Relaxed structures from a DFT study of these cases:
- an O vacancy near the interface of amorphous SiO2 on amorphous InGaZnO4
- an O vacancy with added F near the interface of amorphous SiO2 on amorphous InGaZnO4

They can include metastable forms and reference structures, such as a clean host or a free molecule. Learned potentials proposed many of the starting structures, and made any amorphous part.

A periodic cell (FGa20In20O149Si35Zn20, charge +1), relaxed in r2SCAN:
245
Lattice="11 0 0 0 11 0 0 0 26.3236" pbc="T T T"
O 6.875 4.55 0.01
Si 9.318 10.095 0.112
O 4.733 10.291 0.102
O 7.625 9.978 0.185
O 6.718 1.9 0.425
O 9.764 0.563 0.465
O 1.554 7.48 0.521
Zn 8.834 2.159 0.615
O 4.638 3.761 0.587
Zn 0.452 5.795 0.578
Ga 6.277 0.163 0.732
O 2.15 2.515 0.736
O 2.072 10.424 0.82
In 5.406 5.811 0.928
O 9.549 6.031 1.006
O 6.649 7.481 1.162
O 10.006 9.049 1.178
In 8.641 7.585 1.91
Ga 0.922 8.75 1.885
Zn 3.006 3.892 1.968
In 1.881 1.019 2.196
O 9.055 3.241 2.197
O 1.072 4.754 2.2
O 6.057 10.811 2.502
O 4.305 5.434 2.684
Zn 4.61 9.406 2.668
O 2.71 8.479 2.831
Ga 10.697 3.637 2.866
O 10.968 7.505 3.093
O 6.015 2.876 3.18
O 0.726 10.27 3.154
O 3.504 10.958 3.32
O 0.473 2.054 3.364
O 3.156 2.567 3.448
Zn 7.867 2.501 3.486
Zn 3.673 7.021 3.74
O 8.174 8.569 3.69
Ga 5.557 4.543 3.785
O 7.017 5.665 3.922
Zn 0.821 5.937 3.884
Zn 7.407 10.311 3.858
In 5.025 1.24 3.997
Ga 2.251 9.86 4.146
O 8.563 0.842 4.248
O 5.137 8.262 4.242
O 10.366 4.564 4.502
In 10.647 0.624 4.662
In 9.981 8.202 4.8
Zn 6.838 7.445 4.857
O 2.423 6.175 4.953
Ga 2.543 2.241 5.164
O 6.171 10.938 5.281
O 1.753 0.587 5.409
In 8.406 4.968 5.365
O 4.77 4.615 5.452
O 7.305 3.174 5.596
O 2.651 9.047 5.711
O 10.555 9.868 5.798
O 4.248 1.927 5.924
O 8.615 6.981 5.877
Zn 5.038 9.372 5.936
O 0.222 7.03 6.128
O 10.12 1.875 6.321
O 1.857 3.592 6.277
Zn 10.863 3.671 6.296
Ga 3.153 4.992 6.279
In 7.92 1.231 6.359
Ga 1.938 7.546 6.506
Ga 5.639 3.521 6.716
O 6.192 7.971 6.902
O 9.447 4.784 7.296
In 1.977 10.513 7.255
O 3.167 6.452 7.426
Ga 10.003 6.644 7.497
O 8.114 10.5 7.531
O 6.121 1.858 7.609
O 4.241 10.166 7.56
Ga 4.492 0.99 7.651
O 6.544 4.928 7.675
Zn 9.996 9.853 7.662
O 3.99 3.951 7.918
Ga 7.501 8.784 7.912
Zn 5.333 6.604 8.076
O 2.741 1.287 8.241
O 1.595 8.629 8.188
Zn 10.381 1.688 8.336
O 9.214 8.122 8.316
O 8.492 2.232 8.431
Ga 2.413 3.066 8.493
O 0.308 10.998 8.483
Ga 7.974 4.048 8.551
O 0.577 3.258 8.813
O 0.379 6.157 8.77
Ga 6.822 1.511 9.37
In 2.259 7.002 9.414
O 4.355 7.621 9.499
O 6.836 9.028 9.637
O 5.044 0.712 9.675
Ga 10.776 4.7 9.675
In 4.761 9.609 9.69
Zn 4.905 4.182 9.841
O 8.928 4.941 9.911
O 6.684 3.308 9.963
Zn 0.915 9.659 9.992
O 3.206 3.075 10.276
O 6.103 5.892 10.504
O 3.325 5.641 10.652
O 2.853 10.122 10.727
O 7.615 0.709 10.822
In 3.19 1.136 10.944
In 8.301 9.758 10.882
O 10.284 10.331 10.853
O 1.372 8.026 11.148
Ga 7.734 5.557 11.193
Ga 4.697 6.725 11.338
O 9.738 2.49 11.423
O 0.5 4.961 11.365
Zn 2.343 4.233 11.553
F 8.69 7.096 11.698
Ga 10.594 0.896 11.825
O 1.295 1.595 11.944
In 7.712 2.54 11.88
O 4.761 8.475 12.056
O 5.678 2.448 12.379
In 0.387 6.813 12.518
Zn 10.482 3.832 12.613
O 7.64 4.523 12.676
In 2.736 9.013 12.713
O 7.611 9.399 12.827
O 3.591 1.006 13.055
O 4.59 5.654 13.108
O 9.91 0.036 13.392
O 2.434 4.163 13.489
O 2.277 6.877 13.474
Ga 5.76 9.137 13.537
O 5.951 0.065 13.645
Si 5.087 1.45 13.551
O 10.37 8.358 13.564
O 10.195 5.514 13.656
Zn 8.509 7.878 13.685
O 1.341 10.124 13.762
Zn 7.913 0.117 13.854
Si 3.16 5.582 13.944
In 1.902 2.013 13.981
In 5.93 4.129 13.95
O 8.2 2.033 14.052
O 10.844 2.666 14.114
Si 10.801 9.845 14.098
O 6.64 7.707 14.435
O 4.082 9.188 14.514
O 5.059 2.435 14.807
Si 9.473 2.5 14.978
Si 9.751 5.414 15.218
O 8.645 6.611 15.45
O 9.093 3.979 15.541
O 3.45 5.602 15.528
O 6.369 5.231 15.56
Si 6.983 6.671 15.663
O 10.284 9.919 15.651
O 2.106 1.993 15.956
O 0.045 5.649 16.134
Si 4.051 9.66 16.087
O 9.773 1.478 16.188
O 5.377 10.565 16.273
O 7.885 10.753 16.432
O 2.736 10.49 16.491
Si 9.501 10.947 16.632
Si 2.466 0.977 17.128
O 4.406 3.707 17.091
Si 3.589 5.076 17.06
O 6.635 7.35 17.077
O 4.219 8.425 17.102
Si 6.503 0.156 17.246
O 6.313 1.753 17.409
O 2.083 4.902 17.646
Si 0.572 5.475 17.648
Si 5.242 7.469 17.909
O 3.783 1.378 18.003
Si 4.961 2.487 17.964
O 4.434 6.082 18.013
O 1.254 0.908 18.193
O 9.93 10.707 18.156
O 0.556 6.968 18.28
O 10.572 4.513 18.486
O 6.472 10.488 18.719
Si 10.911 0.677 19.029
O 10.06 2.034 19.265
O 5.726 8.052 19.346
O 5.348 3.044 19.442
O 2.586 8.079 19.603
Si 1.139 7.356 19.726
Si 10.329 3.54 19.76
Si 5.855 9.585 19.909
O 4.324 9.946 20.314
O 0.267 0.005 20.442
O 3.115 3.991 20.428
O 0.149 8.372 20.5
O 1.321 5.997 20.569
O 0.649 3.48 20.681
Si 4.694 3.827 20.681
O 9.104 4.079 20.697
O 5.263 5.338 20.871
Si 3.317 8.807 20.862
Si 1.765 4.545 21.094
Si 0.594 9.704 21.327
O 6.704 9.768 21.262
O 4.043 7.644 21.744
O 2.166 9.562 21.707
O 4.938 2.998 22.046
Si 5.011 6.39 22.074
Si 8.812 3.951 22.285
O 6.473 6.952 22.429
O 7.522 3.026 22.547
O 1.921 4.69 22.691
O 10.812 9.815 22.713
Si 6.735 10.358 22.791
O 6.055 0.823 22.887
O 8.891 8.035 22.864
Si 6.091 2.421 23.013
O 10.148 3.408 23.014
O 8.537 5.401 23.02
O 8.315 10.6 23.106
Si 7.847 6.871 23.23
O 4.371 5.552 23.336
Si 9.424 9.476 23.418
Si 2.919 5.046 23.896
O 6.067 9.361 23.852
O 5.763 2.88 24.537
Si 10.561 3.428 24.585
O 2.358 6.335 24.724
O 0.731 2.342 24.831
O 2.967 3.689 24.799
O 7.57 6.91 24.841
O 9.699 9.441 25.002
O 2.985 0.916 25.149
O 2.829 9.08 25.084
O 10.898 4.921 25.179
O 9.127 3.164 25.34
Si 2.24 2.365 25.438
In 8.704 5.262 25.645
In 6.19 8.448 25.645
Si 2.751 7.565 25.706
Si 3.138 10.465 25.912
Si 5.94 3.215 26.107
O 4.307 7.278 26.187

A periodic cell (FGa20In20O149Si35Zn20, net moment 1 μB), relaxed in r2SCAN:
245
Lattice="11 0 0 0 11 0 0 0 26.3236" pbc="T T T"
Si 9.322 10.097 0.1
O 4.75 10.317 0.06
O 7.63 9.996 0.164
O 9.777 0.57 0.418
O 6.731 1.914 0.405
O 1.555 7.499 0.504
Zn 8.848 2.163 0.609
O 4.642 3.769 0.571
Zn 0.467 5.805 0.571
Ga 6.284 0.179 0.721
O 2.154 2.532 0.718
O 2.095 10.454 0.8
In 5.411 5.825 0.932
O 9.568 6.04 1.001
O 6.67 7.485 1.146
O 10.004 9.059 1.174
In 8.656 7.581 1.932
Ga 0.918 8.75 1.893
Zn 3.005 3.909 1.965
In 1.893 1.034 2.187
O 9.054 3.258 2.177
O 1.078 4.768 2.188
O 6.063 10.821 2.486
O 4.299 5.441 2.675
Zn 4.618 9.414 2.669
O 2.697 8.488 2.822
Ga 10.697 3.651 2.852
O 10.954 7.511 3.09
O 0.729 10.283 3.137
O 6.017 2.894 3.159
O 0.465 2.061 3.334
O 3.513 10.964 3.307
O 3.154 2.572 3.432
Zn 7.871 2.521 3.481
Zn 3.668 7.032 3.731
O 8.174 8.579 3.698
Ga 5.565 4.56 3.777
O 7.025 5.684 3.905
Zn 0.817 5.946 3.887
Zn 7.41 10.324 3.852
In 5.033 1.255 3.986
Ga 2.252 9.876 4.138
O 8.568 0.856 4.231
O 5.133 8.268 4.225
O 10.371 4.575 4.489
In 10.65 0.638 4.65
In 9.981 8.217 4.812
O 2.423 6.188 4.947
Zn 6.836 7.455 4.858
Ga 2.549 2.256 5.156
O 6.171 10.948 5.269
O 1.76 0.6 5.389
O 4.776 4.631 5.444
In 8.411 4.981 5.36
O 7.307 3.184 5.581
O 2.66 9.059 5.701
O 10.582 9.883 5.799
O 4.254 1.942 5.912
O 8.618 6.992 5.89
Zn 5.033 9.384 5.921
O 0.228 7.038 6.13
In 7.923 1.24 6.348
O 10.124 1.886 6.311
O 1.86 3.605 6.266
Zn 10.867 3.683 6.288
Ga 3.157 5.003 6.271
Ga 1.944 7.56 6.502
Ga 5.647 3.533 6.707
O 6.188 7.978 6.878
In 1.974 10.528 7.243
O 9.456 4.79 7.295
O 3.176 6.465 7.418
Ga 10.007 6.654 7.501
O 4.244 10.18 7.55
O 8.117 10.506 7.519
Ga 4.497 1.003 7.639
O 6.127 1.868 7.6
O 6.552 4.935 7.671
Zn 9.998 9.867 7.659
O 3.997 3.963 7.912
Ga 7.503 8.784 7.89
Zn 5.325 6.614 8.052
O 2.747 1.3 8.229
O 1.609 8.64 8.186
Zn 10.388 1.701 8.327
O 9.218 8.135 8.323
O 8.498 2.238 8.428
O 0.313 0.01 8.48
Ga 2.421 3.077 8.493
Ga 7.985 4.057 8.544
O 0.585 3.265 8.814
O 0.382 6.17 8.777
Ga 6.831 1.514 9.361
In 2.267 7.006 9.411
O 4.362 7.625 9.498
O 6.831 9.03 9.614
O 5.053 0.725 9.67
Ga 10.785 4.706 9.673
In 4.763 9.62 9.668
Zn 4.917 4.198 9.826
O 8.937 4.94 9.915
O 6.693 3.312 9.961
Zn 0.933 9.667 9.978
O 3.22 3.084 10.276
O 6.119 5.899 10.514
O 3.335 5.65 10.66
O 2.866 10.132 10.729
O 7.627 0.713 10.822
In 8.319 9.756 10.831
In 3.212 1.145 10.945
O 10.306 10.331 10.857
Ga 7.751 5.571 11.194
O 1.383 8.035 11.15
Ga 4.708 6.74 11.326
O 9.754 2.492 11.426
O 0.512 4.964 11.367
Zn 2.355 4.238 11.553
F 8.732 7.094 11.706
Ga 10.615 0.899 11.811
In 7.723 2.561 11.857
O 1.312 1.605 11.95
O 4.771 8.479 12.062
O 5.695 2.456 12.386
In 0.392 6.82 12.509
Zn 10.499 3.833 12.613
O 7.655 4.534 12.679
In 2.745 9.018 12.703
O 7.62 9.404 12.789
O 3.61 1.016 13.065
O 4.6 5.665 13.118
O 9.939 0.047 13.394
O 2.448 4.169 13.495
O 2.279 6.883 13.481
Ga 5.776 9.149 13.525
Si 5.106 1.459 13.558
O 10.387 8.364 13.579
O 5.97 0.073 13.652
O 10.207 5.516 13.657
Zn 8.523 7.903 13.669
Zn 7.939 0.134 13.762
O 1.363 10.128 13.781
In 5.941 4.142 13.941
Si 3.168 5.592 13.944
In 1.916 2.021 13.979
O 8.216 2.038 14.045
O 10.859 2.677 14.126
Si 10.822 9.853 14.104
O 6.672 7.734 14.443
O 4.102 9.198 14.517
O 5.082 2.445 14.815
Si 9.483 2.503 14.976
Si 9.761 5.415 15.214
O 9.101 3.983 15.545
O 3.454 5.616 15.533
O 8.664 6.615 15.46
O 6.376 5.25 15.555
Si 7.004 6.685 15.661
O 10.3 9.929 15.657
O 2.122 2 15.958
O 0.061 5.646 16.128
Si 4.069 9.67 16.084
O 9.777 1.486 16.194
O 5.388 10.582 16.281
O 2.753 10.495 16.5
O 7.9 10.748 16.467
Si 9.512 10.953 16.635
Si 2.486 0.986 17.128
O 4.42 3.721 17.093
Si 3.603 5.09 17.059
O 6.654 7.357 17.081
O 4.237 8.437 17.102
Si 6.518 0.169 17.251
O 6.334 1.768 17.411
Si 0.585 5.483 17.641
O 2.098 4.915 17.655
Si 5.26 7.479 17.906
O 3.803 1.39 18.003
Si 4.979 2.499 17.959
O 4.448 6.095 18.015
O 1.281 0.921 18.203
O 9.96 10.711 18.157
O 0.561 6.979 18.27
O 10.585 4.521 18.481
O 6.471 10.511 18.729
Si 10.933 0.684 19.027
O 10.079 2.04 19.261
O 5.738 8.064 19.346
O 5.363 3.054 19.439
O 2.591 8.095 19.593
Si 1.145 7.369 19.714
Si 10.342 3.547 19.753
Si 5.863 9.596 19.91
O 4.331 9.954 20.32
O 0.285 0.016 20.444
O 3.127 4.004 20.421
O 0.156 8.384 20.491
O 1.33 6.009 20.555
O 0.661 3.493 20.676
Si 4.705 3.834 20.676
O 9.111 4.08 20.681
O 5.278 5.343 20.866
Si 3.324 8.812 20.857
Si 1.777 4.56 21.086
Si 0.603 9.711 21.325
O 6.717 9.779 21.259
O 4.046 7.643 21.732
O 2.173 9.562 21.707
O 4.943 3 22.038
Si 5.023 6.397 22.068
Si 8.816 3.958 22.27
O 6.481 6.968 22.415
O 7.527 3.032 22.528
O 1.932 4.713 22.679
O 10.82 9.821 22.71
O 8.898 8.044 22.84
Si 6.747 10.365 22.789
O 6.065 0.83 22.884
Si 6.099 2.429 23.007
O 10.152 3.418 23
O 8.541 5.413 22.984
O 8.328 10.609 23.101
Si 7.857 6.879 23.216
O 4.383 5.559 23.327
Si 9.43 9.477 23.413
O 6.083 9.36 23.841
Si 2.927 5.067 23.89
O 5.772 2.897 24.525
Si 10.568 3.445 24.573
O 2.369 6.363 24.704
O 0.741 2.36 24.808
O 2.973 3.709 24.785
O 7.586 6.915 24.823
O 9.701 9.425 24.994
O 2.994 0.938 25.12
O 2.837 9.101 25.067
O 10.908 4.938 25.159
O 9.136 3.178 25.329
Si 2.247 2.382 25.425
In 6.202 8.46 25.646
In 8.711 5.275 25.654
Si 2.758 7.589 25.698
Si 3.152 10.49 25.892
Si 5.947 3.229 26.099
O 4.312 7.295 26.18
O 6.878 4.566 26.319

A periodic cell (FGa20In20O149Si35Zn20, charge +1), relaxed in HSE06:
245
Lattice="11 0 0 0 11 0 0 0 26.3236" pbc="T T T"
O 6.865 4.559 0.013
O 4.734 10.321 0.047
Si 9.306 10.089 0.086
O 7.614 9.975 0.179
O 9.749 0.56 0.404
O 6.705 1.906 0.424
O 1.557 7.497 0.525
Zn 8.835 2.16 0.575
O 4.635 3.772 0.574
Zn 0.432 5.82 0.576
Ga 6.263 0.164 0.712
O 2.151 2.507 0.725
O 2.103 10.441 0.82
In 5.388 5.815 0.913
O 9.528 6.059 1.005
O 6.651 7.467 1.117
O 9.996 9.062 1.165
In 8.62 7.62 1.876
Ga 0.931 8.754 1.896
Zn 3.002 3.883 1.963
In 1.892 1.02 2.194
O 9.066 3.222 2.174
O 1.057 4.752 2.191
O 6.042 10.809 2.482
O 4.317 5.437 2.68
Zn 4.601 9.418 2.701
O 2.714 8.49 2.845
Ga 10.697 3.626 2.856
O 10.984 7.517 3.095
O 0.737 10.279 3.136
O 6.006 2.869 3.206
O 0.464 2.038 3.342
O 3.498 10.966 3.346
O 3.141 2.559 3.443
Zn 7.863 2.499 3.454
Zn 3.668 7.022 3.748
O 8.172 8.572 3.664
Ga 5.546 4.538 3.795
Zn 7.408 10.325 3.837
O 7.007 5.646 3.936
Zn 0.82 5.931 3.875
In 5.019 1.239 4.004
O 8.559 0.857 4.246
Ga 2.237 9.869 4.156
O 5.136 8.259 4.255
O 10.355 4.554 4.487
In 10.64 0.632 4.652
Zn 6.845 7.438 4.838
In 9.972 8.189 4.781
O 2.416 6.178 4.962
Ga 2.538 2.232 5.163
O 6.171 10.946 5.263
O 1.734 0.586 5.412
In 8.412 4.967 5.352
O 4.755 4.604 5.461
O 7.305 3.19 5.616
O 2.622 9.055 5.721
O 10.521 9.868 5.747
O 8.615 6.973 5.843
O 4.238 1.916 5.915
Zn 5.064 9.383 5.943
O 0.216 7.048 6.132
O 1.848 3.596 6.243
O 10.114 1.876 6.311
Zn 10.861 3.67 6.284
Ga 3.139 4.986 6.287
In 7.918 1.247 6.352
Ga 1.932 7.547 6.511
Ga 5.642 3.531 6.722
O 6.204 7.986 6.917
O 9.44 4.797 7.285
In 1.974 10.516 7.259
O 3.155 6.45 7.43
Ga 10.004 6.647 7.493
O 8.114 10.512 7.5
Ga 4.48 1.002 7.644
O 6.107 1.867 7.608
Zn 9.992 9.856 7.615
O 4.239 10.179 7.556
O 6.523 4.923 7.703
O 3.964 3.942 7.924
Ga 7.505 8.809 7.92
Zn 5.326 6.629 8.075
O 2.731 1.288 8.222
O 1.608 8.635 8.201
Zn 10.379 1.69 8.327
O 9.21 8.128 8.285
O 8.482 2.238 8.418
Ga 2.411 3.052 8.527
Ga 7.974 4.049 8.543
O 0.298 10.986 8.466
O 0.578 3.269 8.815
O 0.375 6.168 8.775
Ga 6.807 1.527 9.366
In 2.257 7.012 9.419
O 4.351 7.64 9.511
O 6.838 9.072 9.637
O 5.032 0.718 9.673
Ga 10.778 4.712 9.678
In 4.751 9.625 9.67
Zn 4.908 4.18 9.832
O 8.929 4.93 9.906
O 6.69 3.312 9.969
Zn 0.905 9.657 10.003
O 3.204 3.058 10.297
O 6.09 5.887 10.507
O 3.321 5.652 10.646
O 7.609 0.727 10.806
O 2.87 10.129 10.751
In 8.286 9.793 10.9
O 10.272 10.343 10.86
In 3.209 1.133 10.993
Ga 7.721 5.536 11.18
O 1.379 8.018 11.164
Ga 4.693 6.727 11.337
O 0.499 4.964 11.371
O 9.746 2.468 11.453
Zn 2.35 4.248 11.556
F 8.65 7.075 11.705
Ga 10.608 0.884 11.86
In 7.723 2.527 11.885
O 1.31 1.569 11.984
O 4.755 8.453 12.088
O 5.7 2.435 12.389
In 0.406 6.805 12.541
Zn 10.486 3.826 12.623
O 7.638 4.505 12.662
In 2.744 8.994 12.722
O 7.609 9.404 12.831
O 3.609 1.038 13.087
O 4.593 5.634 13.11
O 9.926 0.011 13.413
O 2.442 4.16 13.494
O 2.29 6.862 13.481
Si 5.113 1.456 13.57
O 10.369 8.338 13.57
Ga 5.764 9.134 13.551
O 5.958 0.064 13.664
O 10.21 5.506 13.669
Zn 8.507 7.872 13.679
O 1.348 10.069 13.781
Zn 7.92 0.108 13.897
In 5.949 4.136 13.947
In 1.919 2.037 14.002
Si 3.173 5.571 13.952
O 8.23 2.022 14.055
O 10.862 2.662 14.128
Si 10.809 9.816 14.114
O 6.662 7.726 14.468
O 4.094 9.195 14.528
O 5.106 2.451 14.814
Si 9.493 2.488 14.985
Si 9.762 5.403 15.227
O 9.112 3.966 15.549
O 6.38 5.24 15.547
O 3.458 5.59 15.533
O 8.658 6.597 15.455
Si 7.004 6.67 15.676
O 10.279 9.896 15.663
O 2.119 1.958 15.967
O 0.051 5.645 16.143
Si 4.07 9.654 16.099
O 9.792 1.46 16.188
O 5.386 10.571 16.29
O 7.891 10.764 16.444
O 2.755 10.467 16.521
Si 9.51 10.936 16.641
Si 2.478 0.955 17.145
O 4.402 3.703 17.106
Si 3.598 5.077 17.067
O 6.665 7.324 17.101
O 4.258 8.413 17.097
Si 6.51 0.161 17.262
O 6.314 1.754 17.434
O 2.091 4.918 17.651
Si 0.577 5.477 17.655
Si 5.268 7.458 17.915
O 3.787 1.374 18.017
Si 4.959 2.485 17.979
O 4.448 6.08 18.012
O 1.268 0.88 18.208
O 9.939 10.698 18.161
O 0.547 6.968 18.287
O 10.584 4.506 18.486
O 6.484 10.484 18.726
Si 10.92 0.663 19.035
O 10.082 2.026 19.256
O 5.741 8.051 19.349
O 5.336 3.044 19.454
O 2.576 8.087 19.598
Si 1.137 7.355 19.728
Si 10.333 3.532 19.753
Si 5.86 9.583 19.909
O 4.327 9.938 20.305
O 3.106 3.975 20.462
O 0.152 8.365 20.511
O 0.26 10.995 20.451
O 1.332 5.995 20.561
O 0.64 3.486 20.688
Si 4.686 3.819 20.696
O 9.094 4.053 20.673
O 5.248 5.331 20.876
Si 3.315 8.808 20.852
Si 1.756 4.547 21.104
Si 0.597 9.697 21.332
O 6.702 9.78 21.259
O 4.034 7.642 21.73
O 2.17 9.566 21.701
O 4.946 2.99 22.053
Si 4.995 6.39 22.069
Si 8.806 3.95 22.261
O 6.452 6.953 22.428
O 7.527 3.019 22.541
O 1.894 4.711 22.698
O 10.82 9.797 22.721
O 8.877 8.034 22.833
Si 6.747 10.362 22.785
O 6.067 0.823 22.902
Si 6.101 2.42 23.015
O 10.14 3.426 23.002
O 8.525 5.407 22.957
O 8.329 10.599 23.084
Si 7.842 6.865 23.198
O 4.345 5.559 23.327
Si 9.42 9.462 23.401
O 6.093 9.361 23.844
Si 2.9 5.058 23.897
O 5.774 2.888 24.535
Si 10.545 3.462 24.571
O 2.353 6.344 24.735
O 0.709 2.377 24.836
O 2.95 3.698 24.793
O 7.578 6.896 24.81
O 9.669 9.409 24.987
O 2.95 0.923 25.121
O 2.818 9.091 25.078
O 10.868 4.952 25.169
O 9.112 3.2 25.323
Si 2.221 2.373 25.428
In 6.197 8.442 25.62
In 8.689 5.28 25.656
Si 2.748 7.581 25.705
Si 3.136 10.482 25.891
Si 5.939 3.223 26.103
O 4.303 7.29 26.179
